Relaxed structures: Hg0.6875Cd0.3125Te/Hg0.1875Zn0.5Cd0.3125Te on CdTe(110)

Each layer is strained to the substrate's lattice, and an alloy is one quasirandom cell.

Bulk Hg0.1875Zn0.5Cd0.3125Te, strained in its (110) plane (5 Cd, 3 Hg, 16 Te and 8 Zn atoms), relaxed in r2SCAN+rVV10:
32
Lattice="9.232 0 0 0 13.056 0 0 0 8.6802" pbc="T T T"
Hg 0.045 0.007 1.042
Zn 4.584 0.032 1.046
Te 6.93 4.789 0.989
Hg 0.049 6.427 1.03
Hg 4.577 6.423 1.035
Te 2.437 11.458 0.993
Te 2.31 4.673 1.084
Te 6.803 11.58 1.085
Te 4.495 1.552 3.256
Cd 6.883 3.148 3.299
Zn 2.342 3.175 3.299
Te 9.224 8.192 3.261
Cd 2.342 9.802 3.301
Cd 6.88 9.816 3.304
Te 0.114 1.666 3.361
Te 4.615 8.066 3.36
Te 2.423 4.808 5.429
Te 6.926 11.706 5.43
Zn 0.033 0.046 5.467
Zn 4.585 0.04 5.466
Te 6.81 4.921 5.526
Cd 0.037 6.419 5.471
Zn 4.581 6.446 5.468
Te 2.309 11.587 5.523
Te 9.231 1.78 7.488
Te 4.494 8.2 7.484
Te 4.614 1.666 7.595
Zn 2.342 3.18 7.555
Zn 6.888 3.193 7.554
Te 0.117 8.328 7.581
Zn 2.341 9.849 7.553
Cd 6.885 9.808 7.552

A superlattice of the two layers (20 Cd, 28 Hg, 64 Te and 16 Zn atoms), relaxed in r2SCAN:
128
Lattice="9.232 0 0 0 13.056 0 0 0 35.8537" pbc="T T T"
Te 2.314 4.783 1.031
Hg 0.034 0 1.097
Hg 4.597 0.012 1.106
Te 6.926 4.814 1.053
Hg 0.02 6.462 1.105
Hg 4.604 6.469 1.084
Te 2.324 11.363 1.068
Te 6.924 11.443 1.195
Te 0.009 1.596 3.443
Te 4.614 1.602 3.449
Hg 2.31 3.245 3.41
Hg 6.929 3.237 3.406
Te 4.623 8.097 3.407
Te 9.229 8.098 3.423
Hg 2.307 9.745 3.395
Cd 6.924 9.746 3.45
Te 2.311 4.863 5.733
Te 6.922 4.858 5.729
Cd 4.616 6.492 5.734
Te 2.306 11.369 5.721
Cd 0.003 13.009 5.737
Hg 0 6.496 5.754
Te 6.931 11.372 5.758
Hg 4.615 13.013 5.753
Te 0.004 1.587 8.042
Hg 2.311 3.229 8.047
Hg 6.925 3.221 8.039
Te 4.618 8.12 8.042
Cd 2.315 9.752 8.04
Te 4.616 1.584 8.069
Te 0.002 8.13 8.065
Cd 6.921 9.752 8.069
Te 2.31 4.847 10.371
Te 6.924 4.85 10.355
Hg 0.003 6.482 10.368
Hg 4.615 6.484 10.358
Te 2.31 11.379 10.353
Te 6.924 11.38 10.375
Hg 0.003 13.019 10.357
Hg 4.615 13.025 10.396
Te 0 1.599 12.665
Te 4.615 1.593 12.718
Hg 2.31 3.236 12.702
Hg 6.921 3.232 12.675
Te 4.618 8.112 12.677
Te 9.226 8.112 12.683
Hg 2.306 9.746 12.663
Cd 6.92 9.747 12.675
Te 2.309 4.86 15.031
Te 6.912 4.856 14.996
Cd 4.612 6.495 14.993
Hg 9.223 6.498 15.012
Te 2.303 11.388 14.972
Te 6.927 11.375 14.981
Hg 4.617 13.021 15.038
Cd 9.226 13.011 14.959
Te 9.228 1.606 17.25
Hg 2.328 3.211 17.335
Hg 6.891 3.204 17.298
Te 4.608 8.129 17.303
Te 9.23 8.178 17.304
Cd 2.324 9.793 17.302
Cd 6.897 9.799 17.331
Te 4.608 1.527 17.41
Te 6.797 11.562 19.548
Hg 0.016 0.002 19.579
Zn 4.585 0.023 19.596
Te 6.928 4.873 19.573
Hg 0.036 6.481 19.569
Hg 4.587 6.475 19.604
Te 2.424 11.512 19.554
Te 2.307 4.781 19.699
Te 4.503 1.584 21.775
Zn 2.341 3.195 21.841
Cd 6.884 3.178 21.836
Te 9.225 8.258 21.784
Cd 6.878 9.866 21.815
Te 0.108 1.696 21.872
Te 4.612 8.131 21.913
Cd 2.342 9.854 21.854
Te 6.925 11.75 23.946
Zn 0.031 0.096 23.993
Zn 4.586 0.088 23.992
Te 2.422 4.838 23.966
Cd 0.04 6.461 23.98
Zn 4.58 6.483 23.999
Te 6.811 4.963 24.059
Te 2.309 11.638 24.071
Te 9.227 1.819 26.023
Te 4.494 8.236 26.018
Te 4.617 1.712 26.119
Zn 2.338 3.214 26.092
Zn 6.889 3.246 26.094
Te 0.116 8.363 26.1
Cd 6.885 9.848 26.068
Zn 2.34 9.885 26.091
Zn 4.585 0.067 28.239
Te 6.932 4.834 28.212
Hg 0.051 6.474 28.239
Te 2.439 11.494 28.212
Hg 0.043 0.032 28.254
Te 2.309 4.716 28.291
Hg 4.579 6.465 28.253
Te 6.801 11.611 28.291
Te 4.501 1.586 30.441
Zn 2.341 3.194 30.486
Cd 6.89 3.181 30.516
Te 9.225 8.247 30.468
Cd 2.345 9.851 30.534
Cd 6.879 9.868 30.529
Te 0.115 1.691 30.579
Te 4.617 8.113 30.578
Zn 4.585 0.087 32.649
Te 2.42 4.847 32.595
Zn 0.035 0.094 32.701
Te 6.818 4.966 32.734
Cd 0.042 6.456 32.66
Zn 4.58 6.48 32.675
Te 6.925 11.749 32.667
Te 2.313 11.627 32.764
Te 0.001 1.813 34.734
Te 4.616 1.775 34.715
Zn 2.33 3.241 34.728
Te 4.504 8.229 34.69
Cd 6.903 9.806 34.745
Zn 6.901 3.251 34.767
Te 0.117 8.322 34.793
Zn 2.334 9.835 34.756
